Relaxed structures from a DFT study of the aqueous cleavage of the Si-Si bond of SiH(SiH3)2-SiH3 (a cluster model of silicon) by HF2⁻; 3 further explicit waters

They can include metastable forms and fragments. Learned potentials proposed many of the starting structures.

The reactants' complex (2 F, 17 H, 3 O and 4 Si atoms, charge -1, singlet), relaxed in B3LYP-D4 in a continuum of water:
26
pbc="F F F"
Si -1.563 -1.26 -1.832
Si -1.035 0.587 -0.487
Si -3.01 1.727 0.061
Si 0.387 2.025 -1.676
F 1.283 0.282 3.253
F 0.015 -1.617 3.188
O 2.315 -1.477 -0.544
O 0.446 -3.018 0.878
O 2.678 0.719 1.051
H -2.324 -0.789 -3.021
H -0.337 -1.95 -2.311
H -2.407 -2.24 -1.099
H -0.367 0.137 0.76
H -2.723 2.92 0.903
H -3.686 2.184 -1.182
H -3.947 0.844 0.805
H -0.338 2.562 -2.859
H 0.821 3.171 -0.835
H 1.594 1.304 -2.16
H 0.631 -0.685 3.22
H 1.977 -1.157 -1.393
H 2.456 -0.663 0.001
H 0.282 -2.505 1.698
H 1.078 -2.469 0.362
H 3.603 0.802 1.328
H 2.171 0.567 1.889

The products' complex (2 F, 17 H, 3 O and 4 Si atoms, charge -1, singlet), relaxed in B3LYP-D4 in a continuum of water:
26
pbc="F F F"
Si -1.274 -0.518 -1.533
Si -1.969 -0.405 0.714
Si -0.607 -1.133 2.487
Si 1.768 -2.969 -0.175
F -2.941 -1.857 0.641
F -0.933 1.216 0.817
O -1.301 3.432 -0.755
O 1.692 1.498 0.332
O 1.3 3.125 -1.847
H -1.925 0.556 -2.338
H 0.194 -0.324 -1.678
H -1.614 -1.813 -2.187
H -3.141 0.45 1.036
H -0.827 -0.289 3.698
H -0.846 -2.547 2.892
H 0.84 -1.014 2.152
H 2.129 -3.72 -1.403
H 0.292 -2.886 -0.069
H 2.307 -3.675 1.013
H 0.744 1.34 0.548
H -1.257 2.654 -0.161
H -0.427 3.423 -1.201
H 2.344 -1.605 -0.245
H 2.04 0.623 0.101
H 1.541 2.536 -1.09
H 1.872 3.902 -1.752

An intermediate (2 F, 17 H, 3 O and 4 Si atoms, charge -1, singlet), relaxed in B3LYP-D4 in a continuum of water:
26
pbc="F F F"
Si 0.337 -0.548 1.753
Si 1.154 -1.665 -0.136
Si 1.611 -0.413 -2.062
Si 3.479 -1.381 0.651
F -0.642 -2.041 -0.758
F -3.898 0.133 0.489
O -0.916 2.149 -0.656
O -2.675 2.391 1.449
O -2.279 -0.109 -1.222
H -1.142 -0.401 1.851
H 0.923 0.821 1.809
H 0.782 -1.248 2.993
H 1.327 -3.146 -0.131
H 0.448 -0.101 -2.941
H 2.235 0.886 -1.682
H 2.61 -1.126 -2.911
H 3.776 -2.128 1.921
H 4.508 -1.905 -0.311
H 3.947 0.016 0.941
H -3.168 -0.015 -0.289
H -1.509 2.38 0.101
H -1.026 2.865 -1.299
H -3.288 3.141 1.411
H -3.211 1.609 1.194
H -1.659 -0.875 -1.044
H -1.724 0.712 -1.122
